Relaxed structures from a DFT study of (3-aminopropyl)triethoxysilane adsorbed on Ru(0001), with a full layer of H in fcc hollows

They can include metastable forms and reference structures, such as a clean host or a free molecule. Learned potentials proposed many of the starting structures, and made any amorphous part.

A slab (C9H48NO3Ru100Si), relaxed in rev-vdW-DF2 with the first 50 atoms held:
162
Lattice="13.5565 0 0 -6.7782 11.7403 0 0 0 31.1643" pbc="T T F"
Ru 0 1.565 5.027
Ru 2.711 1.565 5.027
Ru 5.423 1.565 5.027
Ru 8.134 1.565 5.027
Ru 10.845 1.565 5.027
Ru -1.356 3.914 5.027
Ru 1.356 3.914 5.027
Ru 4.066 3.914 5.027
Ru 6.778 3.914 5.027
Ru 9.49 3.914 5.027
Ru -2.711 6.262 5.027
Ru 0 6.262 5.027
Ru 2.711 6.262 5.027
Ru 5.423 6.262 5.027
Ru 8.134 6.262 5.027
Ru -4.066 8.609 5.027
Ru -1.356 8.609 5.027
Ru 1.356 8.609 5.027
Ru 4.066 8.609 5.027
Ru 6.778 8.609 5.027
Ru -5.423 10.958 5.027
Ru -2.711 10.958 5.027
Ru 0 10.958 5.027
Ru 2.711 10.958 5.027
Ru 5.423 10.958 5.027
Ru 1.356 0.783 7.164
Ru 4.066 0.783 7.164
Ru 6.778 0.783 7.164
Ru 9.49 0.783 7.164
Ru 12.2 0.783 7.164
Ru 0 3.131 7.164
Ru 2.711 3.131 7.164
Ru 5.423 3.131 7.164
Ru 8.134 3.131 7.164
Ru 10.845 3.131 7.164
Ru -1.356 5.479 7.164
Ru 1.356 5.479 7.164
Ru 4.066 5.479 7.164
Ru 6.778 5.479 7.164
Ru 9.49 5.479 7.164
Ru -2.711 7.827 7.164
Ru 0 7.827 7.164
Ru 2.711 7.827 7.164
Ru 5.423 7.827 7.164
Ru 8.134 7.827 7.164
Ru -4.066 10.175 7.164
Ru -1.356 10.175 7.164
Ru 1.356 10.175 7.164
Ru 4.066 10.175 7.164
Ru 6.778 10.175 7.164
Ru -0.004 1.559 9.302
Ru 2.714 1.564 9.277
Ru 5.425 1.563 9.283
Ru 8.137 1.564 9.275
Ru 10.856 1.558 9.302
Ru -1.353 3.908 9.284
Ru 1.36 3.912 9.276
Ru 4.069 3.912 9.284
Ru 6.78 3.913 9.284
Ru 9.491 3.911 9.274
Ru -2.71 6.26 9.281
Ru 0.005 6.26 9.28
Ru 2.714 6.261 9.283
Ru 5.425 6.259 9.282
Ru 8.137 6.26 9.282
Ru -4.065 8.607 9.282
Ru -1.353 8.607 9.285
Ru 1.359 8.607 9.282
Ru 4.07 8.607 9.277
Ru 6.782 8.607 9.277
Ru -5.423 10.959 9.284
Ru -2.708 10.957 9.281
Ru 0.003 10.957 9.28
Ru 2.716 10.959 9.285
Ru 5.425 10.966 9.303
Ru 1.372 0.779 11.406
Ru 4.069 0.783 11.403
Ru 6.778 0.781 11.398
Ru 9.471 0.783 11.403
Ru 0.01 3.144 11.401
Ru 2.713 3.13 11.4
Ru 5.422 3.133 11.403
Ru 8.136 3.131 11.397
Ru 10.837 3.142 11.395
Ru -1.352 5.484 11.397
Ru 1.36 5.48 11.401
Ru 4.07 5.477 11.405
Ru 6.777 5.476 11.404
Ru 9.487 5.48 11.4
Ru -2.707 7.827 11.405
Ru -0.001 7.827 11.405
Ru 2.713 7.823 11.403
Ru 5.424 7.824 11.398
Ru 8.135 7.823 11.404
Ru -4.061 10.172 11.402
Ru -1.354 10.171 11.403
Ru 1.353 10.173 11.404
Ru 4.056 10.16 11.397
Ru 6.793 10.16 11.398
Ru 12.202 0.782 11.555
H 5.421 0.003 12.438
H 4.07 2.348 12.447
H 6.774 2.351 12.434
H -1.355 2.56 12.414
H -2.716 4.707 12.427
H 0.014 4.705 12.444
H 2.711 4.697 12.446
H 8.132 4.693 12.446
H 1.359 7.041 12.446
H 4.069 7.046 12.447
H 6.776 7.045 12.446
H 9.486 7.039 12.448
H 5.43 9.399 12.431
H 8.14 9.379 12.45
H -6.636 11.654 12.419
H 3.922 11.667 12.405
H 2.724 0.004 12.452
H 8.124 0.005 12.454
H 1.327 2.332 12.46
H 9.513 2.332 12.457
H 5.424 4.694 12.454
H -1.356 7.045 12.451
H -2.709 9.391 12.451
H -0.002 9.391 12.45
H 2.702 9.378 12.45
N 12.174 0.859 13.928
H -0.545 1.4 14.169
H 11.375 1.468 14.168
H 4.729 10.624 14.171
H 9.857 4.561 14.448
H 7.667 2.253 14.615
H -1.19 4.374 14.653
H 6.38 10.928 14.719
C 5.361 11.346 14.714
H 5.531 0.915 14.754
H 2.821 11.527 15.223
O 10.334 2.762 15.334
C 10.334 4.207 15.377
H 0.137 11.719 15.365
C -1.805 4.728 15.495
H -1.801 5.829 15.472
C 6.287 0.864 15.552
C 7.116 2.135 15.565
H 6.467 3.019 15.679
C 4.816 11.498 16.133
C 10.081 0.098 16.169
H 9.718 4.556 16.224
H -1.346 4.393 16.436
H 5.772 0.732 16.514
Si 9.648 1.872 16.546
H 4.988 10.533 16.636
H 12.187 0.502 16.693
O 8.033 2.142 16.675
H 2.806 11.242 16.953
O 10.3 2.36 17.972
H 8.673 3.056 19.065
C 9.611 2.499 19.221
H 8.627 0.565 19.253
C 9.326 1.153 19.866
H 10.265 3.105 19.866
H 10.255 0.579 19.993
H 8.869 1.296 20.856

A slab (C9H48NO3Ru100Si), relaxed in vdW-DF2 with the first 50 atoms held:
162
Lattice="13.9732 0 0 -6.9866 12.1011 0 0 0 32.1222" pbc="T T F"
Ru 0 1.613 5.181
Ru 2.795 1.613 5.181
Ru 5.589 1.613 5.181
Ru 8.384 1.613 5.181
Ru 11.178 1.613 5.181
Ru -1.398 4.034 5.181
Ru 1.398 4.034 5.181
Ru 4.191 4.034 5.181
Ru 6.986 4.034 5.181
Ru 9.782 4.034 5.181
Ru -2.795 6.455 5.181
Ru 0 6.455 5.181
Ru 2.795 6.455 5.181
Ru 5.589 6.455 5.181
Ru 8.384 6.455 5.181
Ru -4.191 8.874 5.181
Ru -1.398 8.874 5.181
Ru 1.398 8.874 5.181
Ru 4.191 8.874 5.181
Ru 6.986 8.874 5.181
Ru -5.589 11.295 5.181
Ru -2.795 11.295 5.181
Ru 0 11.295 5.181
Ru 2.795 11.295 5.181
Ru 5.589 11.295 5.181
Ru 1.398 0.807 7.384
Ru 4.191 0.807 7.384
Ru 6.986 0.807 7.384
Ru 9.782 0.807 7.384
Ru 12.575 0.807 7.384
Ru 0 3.227 7.384
Ru 2.795 3.227 7.384
Ru 5.589 3.227 7.384
Ru 8.384 3.227 7.384
Ru 11.178 3.227 7.384
Ru -1.398 5.647 7.384
Ru 1.398 5.647 7.384
Ru 4.191 5.647 7.384
Ru 6.986 5.647 7.384
Ru 9.782 5.647 7.384
Ru -2.795 8.068 7.384
Ru 0 8.068 7.384
Ru 2.795 8.068 7.384
Ru 5.589 8.068 7.384
Ru 8.384 8.068 7.384
Ru -4.191 10.487 7.384
Ru -1.398 10.487 7.384
Ru 1.398 10.487 7.384
Ru 4.191 10.487 7.384
Ru 6.986 10.487 7.384
Ru -0.006 1.606 9.59
Ru 2.798 1.612 9.562
Ru 5.592 1.611 9.569
Ru 8.387 1.612 9.559
Ru 11.192 1.605 9.59
Ru -1.395 4.029 9.569
Ru 1.401 4.032 9.561
Ru 4.194 4.033 9.569
Ru 6.988 4.033 9.568
Ru 9.783 4.032 9.558
Ru -2.793 6.453 9.566
Ru 0.005 6.453 9.565
Ru 2.798 6.453 9.569
Ru 5.591 6.451 9.567
Ru 8.387 6.453 9.567
Ru -4.19 8.872 9.568
Ru -1.395 8.872 9.57
Ru 1.401 8.871 9.568
Ru 4.195 8.871 9.562
Ru 6.99 8.871 9.562
Ru -5.589 11.295 9.57
Ru -2.792 11.294 9.567
Ru 0.003 11.294 9.565
Ru 2.799 11.295 9.569
Ru 5.592 11.305 9.591
Ru 6.986 0.806 11.748
Ru 2.794 3.226 11.75
Ru 8.387 3.227 11.746
Ru 11.165 3.242 11.742
Ru -1.395 5.653 11.748
Ru 5.59 8.067 11.749
Ru 4.18 10.47 11.745
Ru 7.001 10.47 11.747
Ru 1.417 0.805 11.755
Ru 4.193 0.808 11.754
Ru 9.759 0.809 11.752
Ru 0.012 3.244 11.751
Ru 5.589 3.231 11.755
Ru 1.4 5.648 11.752
Ru 4.194 5.646 11.756
Ru 6.985 5.645 11.755
Ru 9.778 5.649 11.75
Ru -2.791 8.068 11.755
Ru -0.003 8.068 11.755
Ru 2.796 8.064 11.754
Ru 8.384 8.065 11.755
Ru -4.188 10.485 11.753
Ru -1.397 10.484 11.753
Ru 1.394 10.486 11.755
Ru 12.578 0.805 11.915
H -1.397 2.605 12.733
H -6.852 12.02 12.743
H 4.055 12.031 12.729
H 2.807 0.003 12.783
H 5.587 0.006 12.768
H 8.372 0.002 12.786
H 1.372 2.407 12.791
H 4.194 2.421 12.777
H 6.983 2.425 12.766
H 9.798 2.407 12.785
H 2.795 4.842 12.775
H 5.589 4.84 12.784
H 8.381 4.838 12.775
H -2.801 4.855 12.762
H 0.007 4.851 12.778
H -1.399 7.262 12.781
H 1.4 7.259 12.775
H 4.193 7.261 12.776
H 6.983 7.261 12.775
H 9.776 7.255 12.776
H -5.583 9.668 12.781
H -2.794 9.681 12.78
H -0.002 9.681 12.78
H 2.783 9.669 12.781
H 5.593 9.69 12.767
N 12.547 0.885 14.424
H 11.746 1.481 14.644
H -0.599 1.427 14.672
H 4.92 10.994 14.673
H 10.115 4.562 14.918
H 7.846 2.137 15.074
H 5.826 0.618 15.218
H -1.349 4.383 15.152
C 5.524 11.719 15.223
H 6.543 11.328 15.256
H 2.95 11.836 15.735
O 10.575 2.764 15.831
H 0.295 11.9 15.801
C 10.577 4.234 15.851
H -1.961 5.847 15.933
C 6.589 0.621 16.001
C 7.315 1.966 16.016
C -1.966 4.753 15.974
H 6.607 2.787 16.154
C 4.947 11.861 16.647
C 10.398 0.069 16.673
H 9.961 4.588 16.683
H -1.523 4.436 16.921
H 6.103 0.442 16.962
Si 9.895 1.844 17.037
O 8.255 2.04 17.135
H 5.128 10.905 17.148
H 12.499 0.512 17.208
H 2.938 11.566 17.455
O 10.504 2.357 18.486
H 8.828 2.927 19.595
H 8.966 0.436 19.798
C 9.796 2.446 19.756
C 9.614 1.072 20.405
H 10.405 3.093 20.389
H 10.579 0.575 20.529
H 9.153 1.182 21.39

A slab (C9H48NO3Ru100Si), relaxed in rev-vdW-DF2 with the first 50 atoms held:
162
Lattice="13.5565 0 0 -6.7782 11.7403 0 0 0 31.1643" pbc="T T F"
Ru 0 1.565 5.027
Ru 2.711 1.565 5.027
Ru 5.423 1.565 5.027
Ru 8.134 1.565 5.027
Ru 10.845 1.565 5.027
Ru -1.356 3.914 5.027
Ru 1.356 3.914 5.027
Ru 4.066 3.914 5.027
Ru 6.778 3.914 5.027
Ru 9.49 3.914 5.027
Ru -2.711 6.262 5.027
Ru 0 6.262 5.027
Ru 2.711 6.262 5.027
Ru 5.423 6.262 5.027
Ru 8.134 6.262 5.027
Ru -4.066 8.609 5.027
Ru -1.356 8.609 5.027
Ru 1.356 8.609 5.027
Ru 4.066 8.609 5.027
Ru 6.778 8.609 5.027
Ru -5.423 10.958 5.027
Ru -2.711 10.958 5.027
Ru 0 10.958 5.027
Ru 2.711 10.958 5.027
Ru 5.423 10.958 5.027
Ru 1.356 0.783 7.164
Ru 4.066 0.783 7.164
Ru 6.778 0.783 7.164
Ru 9.49 0.783 7.164
Ru 12.2 0.783 7.164
Ru 0 3.131 7.164
Ru 2.711 3.131 7.164
Ru 5.423 3.131 7.164
Ru 8.134 3.131 7.164
Ru 10.845 3.131 7.164
Ru -1.356 5.479 7.164
Ru 1.356 5.479 7.164
Ru 4.066 5.479 7.164
Ru 6.778 5.479 7.164
Ru 9.49 5.479 7.164
Ru -2.711 7.827 7.164
Ru 0 7.827 7.164
Ru 2.711 7.827 7.164
Ru 5.423 7.827 7.164
Ru 8.134 7.827 7.164
Ru -4.066 10.175 7.164
Ru -1.356 10.175 7.164
Ru 1.356 10.175 7.164
Ru 4.066 10.175 7.164
Ru 6.778 10.175 7.164
Ru 0.002 1.565 9.283
Ru 2.713 1.563 9.287
Ru 5.426 1.564 9.285
Ru 8.135 1.564 9.28
Ru 10.849 1.566 9.277
Ru -1.352 3.913 9.285
Ru 1.358 3.912 9.288
Ru 4.07 3.912 9.286
Ru 6.782 3.912 9.286
Ru 9.493 3.912 9.285
Ru -2.709 6.26 9.287
Ru 0.002 6.26 9.285
Ru 2.714 6.26 9.288
Ru 5.425 6.261 9.288
Ru 8.137 6.26 9.286
Ru -4.065 8.608 9.286
Ru -1.353 8.607 9.284
Ru 1.358 8.606 9.284
Ru 4.069 8.607 9.284
Ru 6.782 8.607 9.286
Ru -5.419 10.956 9.286
Ru -2.709 10.955 9.284
Ru 0.002 10.956 9.283
Ru 2.711 10.956 9.274
Ru 5.429 10.956 9.277
Ru 1.358 0.786 11.407
Ru 4.066 0.781 11.405
Ru 6.781 0.786 11.403
Ru 9.51 0.771 11.373
Ru 12.181 0.772 11.382
Ru 0.005 3.13 11.409
Ru 2.712 3.129 11.408
Ru 5.425 3.13 11.407
Ru 8.13 3.13 11.405
Ru 10.849 3.111 11.409
Ru -1.354 5.478 11.408
Ru 1.355 5.478 11.409
Ru 4.069 5.478 11.408
Ru 6.781 5.478 11.409
Ru 9.491 5.478 11.408
Ru -2.71 7.826 11.41
Ru 0.001 7.824 11.406
Ru 2.715 7.822 11.409
Ru 5.421 7.821 11.407
Ru 8.135 7.826 11.408
Ru -4.066 10.174 11.408
Ru -1.355 10.173 11.404
Ru 1.375 10.185 11.405
Ru 4.068 10.191 11.368
Ru 6.763 10.184 11.411
H 8.161 0 12.445
H 4.071 2.347 12.45
H 9.504 2.325 12.434
H 10.846 4.686 12.445
H 0.009 9.397 12.433
H 2.724 9.417 12.447
H 5.407 9.416 12.45
H 8.127 9.398 12.445
H -1.353 11.732 12.438
H 2.708 -0.001 12.453
H 13.524 0.001 12.452
H 1.355 2.347 12.458
H 6.781 2.346 12.455
H 12.19 2.32 12.451
H -0.004 4.692 12.454
H 2.71 4.694 12.451
H 5.423 4.693 12.453
H 8.137 4.69 12.454
H -4.063 7.046 12.453
H -1.357 7.048 12.454
H 1.356 7.05 12.455
H 4.065 7.045 12.457
H 6.777 7.047 12.452
H -2.709 9.39 12.453
H 10.809 0.205 13.591
H 4.504 10.595 14.413
H 5.767 0.684 14.512
H 8.666 1.804 14.454
N 3.94 11.452 14.524
H -1.003 9.87 14.642
H 2.928 11.172 14.641
H 1.365 9.03 14.765
H 3.403 1.406 14.883
H 10.89 2.535 14.911
H 5.689 2.358 15.111
C 5.492 1.305 15.382
O 1.36 10.977 15.384
C 8.918 1.879 15.529
H 12.239 0.667 15.628
H -0.854 8.405 15.636
C -0.586 9.471 15.579
C 0.924 9.612 15.59
C 11.149 0.544 15.692
C 4.033 1.107 15.734
C 10.45 1.902 15.701
H 8.519 2.859 15.839
H 3.826 0.051 15.963
Si 7.901 0.561 16.372
H -1.049 9.996 16.426
O 6.318 0.953 16.516
H 1.353 9.242 16.539
H 3.759 1.718 16.606
H 4.128 11.707 16.596
H 10.71 2.371 16.662
O 8.461 0.259 17.886
H 0.758 10.416 18.869
H 6.699 0.245 18.995
C 0.912 11.503 18.993
C 8.437 0.047 20.28
H 2.646 11.306 20.271
H 8.578 1.129 20.412
H 1.092 11.403 21.141

A slab (C9H48NO3Ru100Si), relaxed in vdW-DF2 with the first 50 atoms held:
162
Lattice="13.9732 0 0 -6.9866 12.1011 0 0 0 32.1222" pbc="T T F"
Ru 0 1.613 5.181
Ru 2.795 1.613 5.181
Ru 5.589 1.613 5.181
Ru 8.384 1.613 5.181
Ru 11.178 1.613 5.181
Ru -1.398 4.034 5.181
Ru 1.398 4.034 5.181
Ru 4.191 4.034 5.181
Ru 6.986 4.034 5.181
Ru 9.782 4.034 5.181
Ru -2.795 6.455 5.181
Ru 0 6.455 5.181
Ru 2.795 6.455 5.181
Ru 5.589 6.455 5.181
Ru 8.384 6.455 5.181
Ru -4.191 8.874 5.181
Ru -1.398 8.874 5.181
Ru 1.398 8.874 5.181
Ru 4.191 8.874 5.181
Ru 6.986 8.874 5.181
Ru -5.589 11.295 5.181
Ru -2.795 11.295 5.181
Ru 0 11.295 5.181
Ru 2.795 11.295 5.181
Ru 5.589 11.295 5.181
Ru 1.398 0.807 7.384
Ru 4.191 0.807 7.384
Ru 6.986 0.807 7.384
Ru 9.782 0.807 7.384
Ru 12.575 0.807 7.384
Ru 0 3.227 7.384
Ru 2.795 3.227 7.384
Ru 5.589 3.227 7.384
Ru 8.384 3.227 7.384
Ru 11.178 3.227 7.384
Ru -1.398 5.647 7.384
Ru 1.398 5.647 7.384
Ru 4.191 5.647 7.384
Ru 6.986 5.647 7.384
Ru 9.782 5.647 7.384
Ru -2.795 8.068 7.384
Ru 0 8.068 7.384
Ru 2.795 8.068 7.384
Ru 5.589 8.068 7.384
Ru 8.384 8.068 7.384
Ru -4.191 10.487 7.384
Ru -1.398 10.487 7.384
Ru 1.398 10.487 7.384
Ru 4.191 10.487 7.384
Ru 6.986 10.487 7.384
Ru 0.003 1.613 9.569
Ru 2.795 1.612 9.573
Ru 5.593 1.612 9.57
Ru 8.384 1.613 9.564
Ru 11.183 1.615 9.56
Ru -1.394 4.033 9.571
Ru 1.399 4.032 9.574
Ru 4.194 4.032 9.572
Ru 6.99 4.032 9.571
Ru 9.784 4.033 9.57
Ru -2.792 6.452 9.572
Ru 0.002 6.453 9.571
Ru 2.797 6.453 9.574
Ru 5.591 6.454 9.574
Ru 8.387 6.453 9.572
Ru -4.19 8.873 9.573
Ru -1.394 8.872 9.571
Ru 1.4 8.871 9.569
Ru 4.194 8.87 9.569
Ru 6.99 8.872 9.572
Ru -5.586 11.293 9.572
Ru -2.793 11.292 9.57
Ru 0.002 11.293 9.568
Ru 2.794 11.292 9.557
Ru 5.596 11.293 9.562
Ru 9.81 0.791 11.717
Ru 12.545 0.792 11.731
Ru 4.192 10.513 11.715
Ru 1.401 0.811 11.759
Ru 4.19 0.805 11.755
Ru 6.985 0.811 11.752
Ru 0.006 3.228 11.76
Ru 2.793 3.226 11.759
Ru 5.592 3.227 11.757
Ru 8.377 3.23 11.756
Ru 11.181 3.206 11.759
Ru -1.397 5.648 11.759
Ru 1.396 5.647 11.76
Ru 4.192 5.648 11.76
Ru 6.988 5.647 11.76
Ru 9.781 5.647 11.759
Ru -2.795 8.067 11.762
Ru 0 8.066 11.758
Ru 2.796 8.061 11.76
Ru 5.587 8.061 11.759
Ru 8.384 8.067 11.759
Ru -4.192 10.488 11.76
Ru -1.398 10.488 11.754
Ru 1.418 10.5 11.755
Ru 6.968 10.499 11.763
H 2.791 0 12.788
H 8.412 0.003 12.771
H 13.935 0.003 12.782
H 1.394 2.42 12.791
H 4.194 2.421 12.779
H 6.99 2.419 12.785
H 9.791 2.394 12.763
H 12.56 2.391 12.781
H -0.006 4.838 12.785
H 2.793 4.839 12.782
H 5.588 4.838 12.783
H 8.387 4.836 12.787
H 11.177 4.829 12.774
H -4.189 7.263 12.784
H -1.4 7.266 12.786
H 1.396 7.268 12.787
H 4.189 7.263 12.79
H 6.984 7.265 12.784
H -2.794 9.679 12.784
H 0.01 9.687 12.765
H 2.807 9.71 12.78
H 5.567 9.713 12.784
H 8.374 9.688 12.774
H -1.395 12.097 12.775
H 11.114 0.202 14.069
H 9.008 1.949 14.927
H 4.525 10.934 14.888
H 5.924 0.912 14.96
N 3.994 11.807 14.98
H -1.058 10.442 15.05
H 2.982 11.568 15.073
H 1.26 9.494 15.336
H 3.624 1.83 15.351
H 11.266 2.544 15.431
H 5.992 2.602 15.484
C 5.716 1.589 15.792
O 1.338 11.469 15.888
C 9.239 1.997 15.998
C -0.719 10.051 16.011
H 12.511 0.601 16.136
H -1.041 9.008 16.08
C 0.804 10.113 16.111
C 11.425 0.53 16.186
C 4.248 1.52 16.193
C 10.783 1.929 16.197
H 8.909 2.993 16.311
H 3.971 0.5 16.47
Si 8.125 0.737 16.841
H -1.198 10.616 16.814
O 6.553 1.213 16.945
H 4.049 2.181 17.039
H 1.154 9.764 17.089
H 4.155 12.053 17.066
H 11.046 2.364 17.164
O 8.65 0.45 18.383
H 0.521 11.122 19.393
C 7.826 0.06 19.525
H 6.933 0.69 19.551
C 8.649 0.215 20.799
H 2.554 11.687 20.76
H 8.962 1.252 20.928
H 1.068 12.022 21.667
